Relaxed structures from a DFT study of B on Si's site at the C core of the basal 90° Shockley partial in SiC (P63mc)

They can include metastable forms and reference structures, such as a clean host or a free molecule. Learned potentials proposed many of the starting structures, and made any amorphous part.

The defect in the dipole's cell (BC448Si447, net moment 1 μB), relaxed in r2SCAN:
896
Lattice="19.5527 -20.1928 -1.5565 17.7566 20.1928 1.5522 0 0 12.3107" pbc="T T T"
Si 8.926 -2.384 -0.154
C 8.88 -5.493 -0.055
C 17.578 -17.965 -0.013
Si 19.375 -17.343 -0.008
C 19.455 -15.449 -0.01
Si 15.941 -14.792 -0.011
Si 21.247 -14.827 -0.011
C 15.969 -12.904 -0.011
C 21.283 -12.922 -0.013
Si 14.206 -12.271 -0.011
Si 19.513 -12.289 -0.012
Si 24.854 -12.316 -0.02
C 14.203 -10.4 -0.012
C 19.52 -10.396 -0.011
C 24.865 -10.401 -0.014
Si 12.427 -9.785 -0.014
Si 17.742 -9.765 -0.011
Si 23.084 -9.759 -0.012
Si 28.434 -9.766 -0.016
C 12.409 -7.914 -0.018
C 17.719 -7.872 -0.01
C 23.076 -7.846 -0.009
C 28.443 -7.833 -0.009
Si 8.876 -7.339 -0.031
Si 14.167 -7.279 -0.012
Si 19.488 -7.242 -0.009
Si 24.858 -7.203 -0.009
Si 30.236 -7.21 -0.017
C 14.126 -5.404 -0.008
C 19.435 -5.351 -0.007
C 24.83 -5.288 -0.004
C 30.261 -5.29 -0.021
Si 10.63 -4.88 -0.014
Si 5.427 -4.764 0.004
Si 15.868 -4.747 -0.006
Si 21.199 -4.708 -0.009
Si 32.085 -4.693 -0.011
Si 26.619 -4.626 0.029
C 10.623 -3.051 0.003
C 15.768 -2.856 0.001
C 21.086 -2.811 -0.011
C 32.164 -2.785 -0.016
Si 13.977 -2.253 0.005
Si 3.842 -2.241 0.038
Si 19.262 -2.199 -0.005
Si 24.646 -2.124 0.011
Si 30.378 -2.116 -0.028
C 13.78 -0.365 0.028
C 19.057 -0.313 -0.002
C 36.007 -0.304 -0.004
C 5.557 -2.883 0.087
C 26.567 -2.686 0.087
C 4.054 -0.346 0.071
Si 11.98 0.227 0.073
Si 5.945 0.187 0.151
Si 27.182 0.544 0.356
Si 9.386 0.193 1.205
C 7.944 -2.985 1.361
Si 25.07 0.537 1.417
C 8.969 2.092 1.413
C 20.232 -17.981 1.533
C 22.12 -15.468 1.529
C 16.806 -15.432 1.527
Si 23.923 -14.859 1.52
Si 18.587 -14.808 1.527
C 13.325 -12.881 1.528
C 18.623 -12.912 1.527
C 23.954 -12.943 1.521
Si 16.857 -12.28 1.527
Si 22.18 -12.299 1.525
C 11.548 -10.408 1.526
C 16.859 -10.397 1.527
C 22.191 -10.396 1.527
C 27.54 -10.411 1.522
Si 9.77 -9.8 1.523
Si 15.083 -9.773 1.527
Si 20.408 -9.763 1.528
Si 25.761 -9.759 1.525
C 9.762 -7.939 1.511
C 15.061 -7.892 1.526
C 20.391 -7.862 1.53
C 25.762 -7.834 1.529
Si 11.524 -7.319 1.526
Si 16.821 -7.255 1.529
Si 22.166 -7.228 1.53
Si 27.549 -7.194 1.534
C 6.254 -5.468 1.516
C 11.504 -5.462 1.53
C 16.77 -5.37 1.532
C 22.118 -5.331 1.531
C 27.557 -5.27 1.545
Si 7.998 -4.833 1.456
Si 13.233 -4.784 1.53
Si 18.523 -4.726 1.532
Si 23.891 -4.68 1.533
Si 29.385 -4.662 1.532
C 2.892 -2.869 1.542
C 13.157 -2.894 1.542
C 18.411 -2.832 1.535
C 23.778 -2.783 1.535
C 29.454 -2.76 1.533
B 6.401 -2.352 1.528
Si 11.377 -2.31 1.53
Si 16.604 -2.216 1.542
Si 21.937 -2.178 1.533
Si 33.12 -2.177 1.528
C 21.698 -0.293 1.53
C 33.353 -0.282 1.506
Si 19.892 0.329 1.54
Si 35.166 0.338 1.528
Si 29.931 0.401 1.518
C 14.383 2.178 1.55
C 19.727 2.221 1.542
Si 5.19 2.78 1.541
Si 10.749 2.752 1.514
Si 16.152 2.822 1.546
Si 21.467 2.869 1.54
Si 31.862 2.899 1.543
C 5.25 4.69 1.534
C 10.688 4.658 1.53
C 16.068 4.713 1.542
C 21.397 4.75 1.545
C 31.921 4.781 1.543
Si 7.057 5.301 1.508
Si 12.468 5.313 1.539
Si 17.837 5.357 1.542
Si 28.427 5.463 1.547
C 7.078 7.227 1.526
C 12.444 7.226 1.54
C 17.799 7.252 1.543
C 23.119 7.283 1.546
C 28.426 7.324 1.542
Si 10.654 7.85 1.537
Si 16.013 7.871 1.543
Si 21.342 7.892 1.544
Si 26.65 7.922 1.548
C 10.659 9.771 1.541
C 16.008 9.765 1.544
C 21.33 9.766 1.542
C 26.643 9.778 1.538
Si 14.231 10.401 1.544
Si 19.561 10.402 1.543
Si 24.866 10.39 1.54
C 14.253 12.309 1.547
C 19.576 12.291 1.545
C 24.864 12.251 1.535
Si 16.044 12.93 1.547
Si 21.355 12.912 1.544
C 16.098 14.825 1.549
C 21.4 14.791 1.546
Si 27.66 -2.103 1.601
C 11.147 -0.419 1.594
C 1.344 -0.316 1.551
C 16.392 -0.331 1.559
Si 3.16 0.296 1.567
Si 14.565 0.285 1.583
C 3.354 2.192 1.55
C 30.084 2.29 1.556
C 24.915 2.383 1.552
Si 26.664 2.998 1.598
C 26.666 4.847 1.572
Si 23.145 5.408 1.55
Si 17.899 15.451 1.55
C 18.008 17.347 1.557
Si 16.263 17.993 1.553
C 6.72 -0.651 1.75
C 28.156 -0.242 1.719
C 8.251 -0.542 2.461
Si 8.757 -2.364 2.88
Si 8.876 -7.326 3.042
C 8.869 -5.471 3.014
Si 5.428 -4.773 3.042
Si 10.604 -4.824 3.046
C 5.563 -2.903 2.972
Si 24.682 -2.126 3.044
C 30.802 -0.25 3.017
C 24.411 -0.24 3.003
Si 7.941 2.707 2.968
C 7.955 4.637 3.025
C 17.574 -17.964 3.066
Si 19.371 -17.342 3.069
C 19.452 -15.448 3.067
Si 15.951 -14.78 3.067
Si 21.244 -14.825 3.066
C 15.976 -12.897 3.067
C 21.282 -12.922 3.064
Si 14.208 -12.273 3.068
Si 19.512 -12.289 3.066
Si 24.856 -12.317 3.057
C 14.205 -10.403 3.067
C 19.52 -10.396 3.067
C 24.867 -10.402 3.063
Si 12.43 -9.79 3.064
Si 17.741 -9.766 3.067
Si 23.085 -9.76 3.066
Si 28.433 -9.765 3.064
C 12.416 -7.924 3.059
C 17.718 -7.873 3.068
C 23.076 -7.847 3.068
C 28.443 -7.833 3.073
Si 14.169 -7.28 3.063
Si 19.487 -7.242 3.069
Si 24.858 -7.204 3.068
Si 30.236 -7.211 3.075
C 14.129 -5.405 3.064
C 19.434 -5.352 3.071
C 24.832 -5.291 3.069
C 30.263 -5.29 3.084
Si 15.868 -4.745 3.071
Si 21.197 -4.71 3.07
Si 32.09 -4.7 3.074
Si 26.622 -4.628 3.074
C 10.549 -2.935 3.05
C 15.766 -2.852 3.078
C 21.081 -2.816 3.071
C 32.181 -2.801 3.079
C 26.573 -2.69 3.075
Si 3.839 -2.254 3.053
Si 13.97 -2.247 3.084
Si 19.26 -2.2 3.074
Si 30.411 -2.121 3.071
C 3.971 -0.352 3.107
C 13.697 -0.365 3.14
C 19.05 -0.315 3.074
C 36 -0.302 3.076
Si 5.778 0.193 3.119
Si 0.511 0.319 3.093
Si 17.245 0.312 3.086
Si 22.549 0.362 3.05
Si 32.564 0.367 3.056
C 6.075 2.109 3.057
C 11.662 2.12 3.086
C 17.072 2.205 3.082
C 22.356 2.247 3.081
C 32.708 2.257 3.077
C 27.527 2.375 3.145
Si 2.493 2.826 3.091
Si 13.45 2.781 3.089
Si 18.824 2.845 3.079
Si 24.069 2.934 3.101
Si 34.489 2.873 3.077
Si 29.279 3.003 3.09
C 13.377 4.681 3.08
C 18.742 4.731 3.081
C 24.032 4.801 3.099
C 29.3 4.85 3.082
Si 9.757 5.274 3.064
Si 15.156 5.335 3.082
Si 20.499 5.377 3.082
Si 25.782 5.45 3.106
Si 31.071 5.44 3.082
C 9.758 7.206 3.075
C 15.123 7.239 3.082
C 20.464 7.263 3.082
C 25.77 7.312 3.09
Si 7.978 7.858 3.069
Si 13.333 7.859 3.081
Si 18.684 7.882 3.081
Si 23.993 7.909 3.085
Si 29.31 7.924 3.082
C 13.333 9.767 3.083
C 18.674 9.767 3.082
C 23.983 9.771 3.08
Si 11.554 10.416 3.081
Si 16.901 10.401 3.082
Si 22.211 10.396 3.081
C 11.57 12.342 3.085
C 16.921 12.299 3.084
C 22.217 12.27 3.08
Si 13.369 12.949 3.084
Si 18.705 12.923 3.084
Si 23.989 12.876 3.074
C 18.757 14.81 3.087
C 13.413 14.852 3.086
Si 20.548 15.436 3.085
Si 15.227 15.466 3.087
C 15.329 17.367 3.089
Si 18.924 17.979 3.095
Si 11.812 0.219 3.187
Si 27.866 0.569 3.43
Si 8.329 0.198 4.28
C 8.058 -3.007 4.497
Si 29.983 0.542 4.488
C 8.796 2.076 4.5
C 20.231 -17.98 4.607
C 22.12 -15.467 4.603
C 16.804 -15.434 4.606
Si 23.923 -14.858 4.594
Si 18.587 -14.809 4.607
C 13.322 -12.888 4.607
C 18.622 -12.913 4.606
C 23.954 -12.943 4.596
Si 16.857 -12.279 4.607
Si 22.18 -12.299 4.602
C 11.548 -10.408 4.603
C 16.859 -10.397 4.607
C 22.191 -10.396 4.604
C 27.539 -10.412 4.599
Si 9.771 -9.801 4.597
Si 15.083 -9.772 4.605
Si 20.409 -9.762 4.606
Si 25.761 -9.759 4.603
C 9.762 -7.941 4.582
C 15.06 -7.889 4.604
C 20.392 -7.86 4.607
C 25.761 -7.832 4.607
Si 11.523 -7.317 4.588
Si 16.821 -7.255 4.607
Si 22.169 -7.226 4.607
Si 27.545 -7.185 4.612
C 6.254 -5.453 4.59
C 11.502 -5.455 4.58
C 16.769 -5.37 4.609
C 22.125 -5.326 4.609
C 27.535 -5.246 4.624
Si 8.017 -4.861 4.554
Si 13.239 -4.795 4.602
Si 18.522 -4.727 4.61
Si 23.902 -4.673 4.607
Si 29.34 -4.613 4.609
C 2.912 -2.863 4.607
C 13.171 -2.916 4.611
C 18.409 -2.833 4.613
C 23.811 -2.767 4.6
C 29.337 -2.633 4.606
Si 11.396 -2.365 4.618
Si 6.373 -2.306 4.564
Si 16.605 -2.217 4.617
Si 21.949 -2.176 4.604
Si 33.132 -2.178 4.609
C 1.361 -0.318 4.641
C 16.405 -0.331 4.624
C 21.701 -0.294 4.584
C 33.357 -0.283 4.607
Si 14.591 0.286 4.64
Si 19.891 0.329 4.604
Si 35.164 0.338 4.617
Si 25.117 0.393 4.595
C 3.369 2.185 4.633
C 14.398 2.18 4.623
C 19.722 2.22 4.617
C 24.959 2.286 4.631
C 30.138 2.388 4.622
Si 10.678 2.679 4.597
Si 5.21 2.764 4.619
Si 16.159 2.825 4.621
Si 21.461 2.868 4.617
Si 31.895 2.94 4.619
C 10.655 4.618 4.61
C 5.258 4.678 4.612
C 16.073 4.714 4.62
C 21.394 4.751 4.621
C 26.663 4.834 4.647
C 31.939 4.809 4.619
Si 7.065 5.287 4.586
Si 12.451 5.293 4.616
Si 17.839 5.358 4.62
Si 23.14 5.42 4.627
Si 28.426 5.453 4.631
C 7.08 7.219 4.604
C 12.436 7.215 4.618
C 17.801 7.252 4.62
C 23.116 7.291 4.624
C 28.426 7.317 4.623
Si 10.652 7.851 4.614
Si 16.014 7.871 4.62
Si 21.339 7.894 4.622
Si 26.651 7.92 4.625
C 10.658 9.772 4.618
C 16.009 9.766 4.621
C 21.328 9.768 4.62
C 26.643 9.776 4.615
Si 14.232 10.404 4.621
Si 19.56 10.402 4.621
Si 24.867 10.391 4.617
C 14.253 12.312 4.623
C 19.575 12.29 4.622
C 24.866 12.255 4.612
Si 16.045 12.931 4.623
Si 21.354 12.911 4.619
C 16.098 14.826 4.625
C 21.399 14.788 4.619
Si 17.899 15.453 4.626
C 18.007 17.35 4.632
Si 16.26 17.993 4.63
Si 27.386 -2.075 4.668
C 6.591 -0.409 4.687
Si 3.188 0.291 4.662
Si 26.667 2.979 4.672
C 11.02 -0.533 4.835
C 26.896 -0.235 4.782
C 9.478 -0.552 5.511
Si 8.965 -2.385 5.967
C 17.579 -17.965 6.142
Si 19.376 -17.343 6.147
C 19.455 -15.45 6.145
Si 15.941 -14.792 6.144
Si 21.247 -14.827 6.144
C 15.969 -12.904 6.144
C 21.284 -12.923 6.142
Si 14.206 -12.271 6.144
Si 19.513 -12.289 6.144
Si 24.854 -12.316 6.135
C 14.203 -10.4 6.143
C 19.52 -10.396 6.144
C 24.865 -10.401 6.141
Si 12.427 -9.785 6.141
Si 17.742 -9.765 6.145
Si 23.084 -9.759 6.143
Si 28.434 -9.766 6.139
C 12.409 -7.914 6.136
C 17.719 -7.872 6.145
C 23.076 -7.846 6.146
C 28.443 -7.833 6.146
Si 8.879 -7.347 6.119
Si 14.166 -7.279 6.143
Si 19.488 -7.242 6.146
Si 24.858 -7.203 6.147
Si 30.236 -7.21 6.138
C 8.887 -5.502 6.092
C 14.126 -5.403 6.146
C 19.435 -5.351 6.148
C 30.262 -5.29 6.135
Si 10.638 -4.883 6.136
Si 5.412 -4.806 6.129
Si 15.869 -4.747 6.149
Si 21.199 -4.708 6.147
Si 32.085 -4.693 6.144
C 10.648 -3.053 6.147
C 5.495 -2.925 6.125
C 21.085 -2.812 6.145
C 32.164 -2.785 6.14
Si 30.379 -2.116 6.127
C 24.251 -0.261 6.106
C 30.643 -0.22 6.081
Si 22.492 0.356 6.132
Si 32.506 0.374 6.127
C 11.689 2.121 6.141
Si 7.953 2.715 6.087
C 7.958 4.642 6.124
Si 9.758 5.278 6.144
Si 7.978 7.858 6.146
Si 23.99 12.879 6.148
C 24.83 -5.288 6.152
Si 26.619 -4.626 6.184
C 15.769 -2.856 6.155
C 26.567 -2.686 6.242
Si 13.979 -2.254 6.157
Si 3.798 -2.241 6.16
Si 19.262 -2.199 6.15
Si 24.646 -2.124 6.167
C 13.783 -0.366 6.183
C 4.055 -0.347 6.226
C 19.057 -0.313 6.153
C 36.008 -0.304 6.151
Si 11.985 0.227 6.226
Si 0.505 0.32 6.167
Si 17.238 0.311 6.166
C 6.101 2.135 6.181
C 17.069 2.204 6.163
C 22.349 2.247 6.153
C 32.698 2.257 6.156
C 27.516 2.356 6.223
Si 2.491 2.829 6.165
Si 13.462 2.793 6.153
Si 18.823 2.842 6.159
Si 24.065 2.938 6.153
Si 34.486 2.87 6.158
Si 29.271 2.955 6.176
C 13.382 4.688 6.155
C 18.742 4.729 6.159
C 24.029 4.803 6.159
C 29.294 4.822 6.168
Si 15.159 5.338 6.156
Si 20.499 5.376 6.16
Si 25.782 5.448 6.179
Si 31.065 5.43 6.16
C 9.759 7.209 6.152
C 15.125 7.24 6.158
C 20.464 7.263 6.16
C 25.77 7.311 6.166
Si 13.334 7.858 6.156
Si 18.683 7.881 6.16
Si 23.993 7.909 6.163
Si 29.31 7.925 6.159
C 13.335 9.765 6.158
C 18.674 9.767 6.16
C 23.983 9.771 6.157
Si 11.556 10.411 6.158
Si 16.901 10.401 6.16
Si 22.212 10.396 6.158
C 11.576 12.331 6.163
C 16.921 12.299 6.162
C 22.217 12.273 6.157
Si 13.372 12.946 6.164
Si 18.705 12.923 6.161
C 13.419 14.848 6.167
C 18.759 14.812 6.163
Si 20.552 15.436 6.157
Si 15.23 15.465 6.166
C 15.336 17.365 6.169
Si 18.933 17.978 6.168
Si 5.936 0.234 6.273
Si 27.182 0.545 6.511
Si 9.4 0.201 7.354
C 8.071 -3.026 7.519
Si 8.027 -4.872 7.613
Si 25.07 0.537 7.572
C 8.968 2.095 7.567
C 20.232 -17.981 7.689
C 22.121 -15.468 7.685
C 16.806 -15.432 7.683
Si 23.924 -14.859 7.678
Si 18.587 -14.808 7.683
C 13.325 -12.881 7.683
C 18.623 -12.912 7.682
C 23.954 -12.943 7.677
Si 16.857 -12.279 7.682
Si 22.18 -12.299 7.681
C 11.548 -10.408 7.682
C 16.859 -10.397 7.682
C 22.191 -10.396 7.682
C 27.54 -10.411 7.677
Si 9.77 -9.801 7.679
Si 15.082 -9.773 7.682
Si 20.408 -9.763 7.683
Si 25.76 -9.76 7.68
C 9.762 -7.94 7.667
C 15.06 -7.891 7.681
C 20.391 -7.862 7.685
C 25.762 -7.834 7.684
Si 11.525 -7.32 7.681
Si 16.821 -7.255 7.684
Si 22.166 -7.228 7.685
Si 27.549 -7.194 7.689
C 6.255 -5.452 7.672
C 11.505 -5.461 7.685
C 16.769 -5.37 7.687
C 22.118 -5.331 7.687
C 27.557 -5.27 7.701
Si 13.236 -4.784 7.685
Si 18.523 -4.726 7.687
Si 23.891 -4.68 7.688
Si 29.385 -4.662 7.688
C 2.895 -2.87 7.697
C 13.163 -2.895 7.697
C 18.41 -2.832 7.69
C 23.778 -2.783 7.69
C 29.454 -2.76 7.688
Si 6.371 -2.36 7.682
Si 11.388 -2.31 7.682
Si 16.602 -2.217 7.698
Si 21.937 -2.178 7.688
Si 33.122 -2.178 7.683
C 11.153 -0.421 7.748
C 1.345 -0.318 7.707
C 16.392 -0.331 7.714
C 21.698 -0.293 7.685
C 33.354 -0.282 7.661
Si 3.158 0.298 7.723
Si 14.565 0.284 7.739
Si 19.892 0.329 7.695
Si 35.166 0.337 7.683
Si 29.931 0.401 7.674
C 3.354 2.192 7.706
C 14.382 2.178 7.705
C 19.726 2.221 7.697
C 30.084 2.29 7.712
C 24.915 2.383 7.707
Si 5.187 2.789 7.698
Si 10.75 2.754 7.67
Si 16.151 2.821 7.701
Si 21.467 2.869 7.695
Si 31.862 2.899 7.699
C 5.25 4.693 7.69
C 10.688 4.659 7.686
C 16.068 4.712 7.698
C 21.397 4.75 7.7
C 26.666 4.848 7.727
C 31.921 4.781 7.698
Si 7.058 5.302 7.663
Si 12.468 5.314 7.694
Si 17.837 5.357 7.698
Si 23.145 5.408 7.706
Si 28.426 5.464 7.703
C 7.078 7.227 7.681
C 12.444 7.226 7.696
C 17.799 7.251 7.698
C 23.119 7.284 7.702
C 28.426 7.324 7.698
Si 10.655 7.851 7.693
Si 16.013 7.871 7.698
Si 21.342 7.892 7.699
Si 26.65 7.922 7.702
C 10.659 9.771 7.697
C 16.008 9.765 7.699
C 21.33 9.767 7.697
C 26.643 9.78 7.693
Si 14.231 10.402 7.699
Si 19.559 10.4 7.698
Si 24.865 10.391 7.694
C 14.253 12.309 7.702
C 19.573 12.288 7.7
C 24.863 12.255 7.689
Si 16.045 12.93 7.701
Si 21.35 12.904 7.696
C 16.099 14.825 7.704
C 21.391 14.782 7.698
Si 17.901 15.451 7.703
C 18.013 17.347 7.707
Si 16.265 17.992 7.706
Si 27.66 -2.103 7.757
Si 26.664 2.998 7.754
C 6.744 -0.524 7.912
C 28.156 -0.242 7.874
C 8.275 -0.526 8.626
Si 8.8 -2.356 9.066
Si 7.942 2.713 9.127
C 17.574 -17.964 9.221
Si 19.371 -17.342 9.225
C 19.452 -15.448 9.222
Si 15.951 -14.78 9.223
Si 21.244 -14.825 9.221
C 15.976 -12.897 9.222
C 21.282 -12.922 9.22
Si 14.208 -12.273 9.223
Si 19.512 -12.289 9.222
Si 24.856 -12.317 9.213
C 14.205 -10.402 9.222
C 19.519 -10.396 9.222
C 24.867 -10.402 9.219
Si 12.429 -9.79 9.22
Si 17.741 -9.766 9.222
Si 23.085 -9.76 9.221
Si 28.433 -9.765 9.219
C 12.415 -7.923 9.216
C 17.718 -7.873 9.223
C 23.076 -7.847 9.223
C 28.443 -7.833 9.229
Si 8.879 -7.333 9.202
Si 14.169 -7.28 9.219
Si 19.487 -7.242 9.224
Si 24.858 -7.204 9.223
Si 30.236 -7.21 9.23
C 8.875 -5.477 9.177
C 14.129 -5.404 9.221
C 19.433 -5.352 9.226
C 24.832 -5.291 9.224
C 30.263 -5.29 9.239
Si 5.413 -4.811 9.227
Si 10.611 -4.827 9.206
Si 15.868 -4.745 9.227
Si 21.197 -4.71 9.226
Si 32.091 -4.7 9.23
Si 26.622 -4.628 9.229
C 5.501 -2.938 9.242
C 10.57 -2.935 9.212
C 15.764 -2.852 9.235
C 21.08 -2.816 9.226
C 32.182 -2.801 9.234
C 26.573 -2.69 9.23
Si 3.794 -2.25 9.243
Si 13.968 -2.248 9.244
Si 19.26 -2.2 9.23
Si 24.682 -2.126 9.2
Si 30.411 -2.121 9.226
C 19.05 -0.315 9.229
C 30.803 -0.25 9.172
C 36.001 -0.303 9.232
C 24.411 -0.24 9.158
Si 17.244 0.311 9.242
Si 22.549 0.362 9.206
Si 32.564 0.367 9.211
C 6.07 2.127 9.222
C 11.661 2.119 9.242
C 17.071 2.204 9.237
C 22.356 2.247 9.236
C 32.708 2.257 9.233
Si 2.494 2.826 9.249
Si 13.45 2.781 9.245
Si 18.824 2.845 9.234
Si 34.489 2.873 9.232
Si 29.279 3.003 9.246
C 7.955 4.64 9.181
C 13.377 4.681 9.236
C 18.742 4.731 9.236
C 29.3 4.851 9.238
Si 9.758 5.275 9.22
Si 15.156 5.335 9.237
Si 20.499 5.377 9.237
Si 31.071 5.44 9.237
C 9.759 7.207 9.23
C 15.123 7.239 9.237
C 20.464 7.264 9.238
C 25.77 7.313 9.245
Si 7.978 7.858 9.224
Si 13.333 7.859 9.237
Si 18.683 7.881 9.237
Si 23.994 7.91 9.241
Si 29.31 7.924 9.237
C 13.333 9.767 9.238
C 18.673 9.766 9.237
C 23.984 9.773 9.235
Si 11.554 10.416 9.236
Si 16.9 10.401 9.238
Si 22.211 10.396 9.236
C 11.57 12.342 9.24
C 16.921 12.298 9.24
C 22.217 12.273 9.236
Si 13.37 12.949 9.239
Si 18.704 12.921 9.239
Si 23.99 12.876 9.229
C 18.757 14.809 9.242
C 13.414 14.852 9.241
Si 20.546 15.43 9.24
Si 15.229 15.466 9.243
C 15.332 17.366 9.244
C 3.972 -0.351 9.266
C 13.696 -0.365 9.296
Si 5.769 0.231 9.306
Si 11.812 0.217 9.345
Si 0.511 0.319 9.251
C 27.527 2.376 9.301
Si 24.069 2.934 9.257
C 24.032 4.801 9.255
Si 25.782 5.451 9.261
Si 18.921 17.978 9.25
Si 27.866 0.569 9.586
Si 8.332 0.208 10.452
C 8.057 -3.003 10.65
Si 29.983 0.542 10.643
C 9.762 -7.94 10.742
Si 11.522 -7.316 10.747
C 11.501 -5.454 10.741
Si 8.017 -4.858 10.715
C 21.701 -0.294 10.739
C 8.796 2.081 10.658
Si 7.064 5.287 10.744
C 20.23 -17.979 10.763
C 22.119 -15.466 10.758
C 16.804 -15.434 10.761
Si 23.923 -14.857 10.752
Si 18.586 -14.809 10.762
C 13.322 -12.887 10.762
C 18.622 -12.913 10.761
C 23.954 -12.942 10.752
Si 16.857 -12.279 10.762
Si 22.18 -12.299 10.758
C 11.548 -10.408 10.759
C 16.859 -10.397 10.762
C 22.191 -10.396 10.76
C 27.539 -10.412 10.755
Si 9.77 -9.8 10.755
Si 15.083 -9.771 10.76
Si 20.409 -9.762 10.761
Si 25.761 -9.759 10.758
C 15.06 -7.889 10.76
C 20.392 -7.86 10.762
C 25.761 -7.832 10.763
Si 16.821 -7.255 10.762
Si 22.169 -7.226 10.762
Si 27.545 -7.185 10.768
C 6.255 -5.451 10.762
C 16.769 -5.37 10.765
C 22.125 -5.326 10.764
C 27.535 -5.246 10.779
Si 13.239 -4.794 10.761
Si 18.522 -4.726 10.766
Si 23.902 -4.673 10.762
Si 29.34 -4.613 10.764
C 2.912 -2.863 10.791
C 13.167 -2.916 10.773
C 18.409 -2.833 10.769
C 23.811 -2.767 10.755
C 29.337 -2.633 10.761
Si 11.391 -2.365 10.791
Si 6.374 -2.304 10.812
Si 16.605 -2.217 10.773
Si 21.949 -2.176 10.759
Si 33.132 -2.178 10.765
Si 27.386 -2.075 10.824
C 6.592 -0.406 10.843
C 1.36 -0.318 10.798
C 16.405 -0.331 10.78
C 33.357 -0.283 10.762
Si 3.188 0.291 10.829
Si 14.59 0.286 10.797
Si 19.891 0.329 10.76
Si 35.164 0.338 10.772
Si 25.117 0.393 10.75
C 3.369 2.185 10.791
C 14.398 2.18 10.778
C 19.722 2.22 10.772
C 24.959 2.286 10.786
C 30.138 2.388 10.777
Si 10.679 2.681 10.754
Si 5.21 2.765 10.79
Si 16.159 2.825 10.776
Si 21.461 2.869 10.772
Si 31.895 2.94 10.774
Si 26.667 2.979 10.827
C 10.655 4.619 10.765
C 5.258 4.679 10.772
C 16.073 4.714 10.775
C 21.394 4.751 10.776
C 26.663 4.835 10.802
C 31.939 4.809 10.774
Si 12.451 5.294 10.771
Si 17.839 5.358 10.775
Si 23.14 5.42 10.782
Si 28.426 5.453 10.786
C 7.08 7.219 10.759
C 12.436 7.215 10.773
C 17.801 7.252 10.776
C 23.116 7.291 10.779
C 28.426 7.318 10.778
Si 10.652 7.851 10.77
Si 16.014 7.871 10.775
Si 21.339 7.895 10.777
Si 26.651 7.921 10.781
C 10.658 9.772 10.774
C 16.008 9.766 10.776
C 21.328 9.769 10.776
C 26.642 9.778 10.772
Si 14.232 10.404 10.776
Si 19.558 10.4 10.777
Si 24.866 10.393 10.773
C 14.253 12.312 10.778
C 19.572 12.288 10.778
C 24.864 12.26 10.769
Si 16.045 12.931 10.779
Si 21.349 12.904 10.777
C 16.099 14.826 10.781
C 21.39 14.78 10.778
Si 17.901 15.452 10.783
C 18.012 17.35 10.791
Si 16.262 17.993 10.787
C 26.896 -0.235 10.937
C 11.015 -0.534 10.994
C 9.473 -0.554 11.673
C 30.643 -0.22 12.237
Si 7.949 2.712 12.248
C 24.251 -0.261 12.261
Si 0.504 0.321 12.324
Si 17.238 0.311 12.322
Si 22.492 0.356 12.288
Si 32.505 0.374 12.282
C 6.104 2.117 12.344
C 11.689 2.122 12.297
C 17.069 2.204 12.318
C 22.349 2.247 12.308
C 32.698 2.257 12.311
Si 2.49 2.829 12.323
Si 13.462 2.793 12.308
Si 18.823 2.842 12.314
Si 24.065 2.938 12.308
Si 34.486 2.87 12.314
Si 29.271 2.955 12.331
C 7.958 4.641 12.281
C 13.382 4.688 12.311
C 18.742 4.729 12.315
C 24.029 4.803 12.314
C 29.294 4.822 12.323
Si 9.758 5.277 12.3
Si 15.159 5.338 12.312
Si 20.499 5.376 12.316
Si 25.782 5.448 12.334
Si 31.065 5.43 12.315
C 9.759 7.209 12.307
C 15.125 7.24 12.313
C 20.464 7.263 12.316
C 25.77 7.311 12.322
Si 7.978 7.858 12.302
Si 13.334 7.858 12.311
Si 18.683 7.881 12.315
Si 23.993 7.909 12.318
Si 29.31 7.926 12.315
C 13.335 9.765 12.313
C 18.674 9.767 12.316
C 23.983 9.771 12.312
Si 11.556 10.411 12.314
Si 16.901 10.401 12.316
Si 22.212 10.397 12.315
C 11.576 12.331 12.318
C 16.921 12.299 12.318
C 22.218 12.273 12.314
Si 13.372 12.946 12.319
Si 18.705 12.923 12.318
Si 23.99 12.881 12.313
C 13.419 14.848 12.322
C 18.759 14.812 12.321
Si 20.552 15.436 12.325
Si 15.23 15.465 12.322
C 15.336 17.365 12.325
Si 18.932 17.978 12.338
C 27.516 2.356 12.378
